Relaxed crystal structures

NiZnGe (I4/mmm), relaxed in r2SCAN:
{"group": "I4/mmm", "cell": {"a": 3.993, "c": 11.035}, "sites": [["Ni", "4e", 0, 0, 0.1258], ["Zn", "4c", 0, 0.5, 0], ["Ge", "4d", 0, 0.5, 0.25]]}

EuNiGe (Pnma), relaxed in r2SCAN:
{"group": "Pnma", "cell": {"a": 7.19, "b": 4.111, "c": 8.526}, "sites": [["Eu", "4c", 0.0017, 0.25, 0.6979], ["Ni", "4c", 0.1155, 0.25, 0.0291], ["Ge", "4c", 0.7944, 0.25, 0.0701]]}
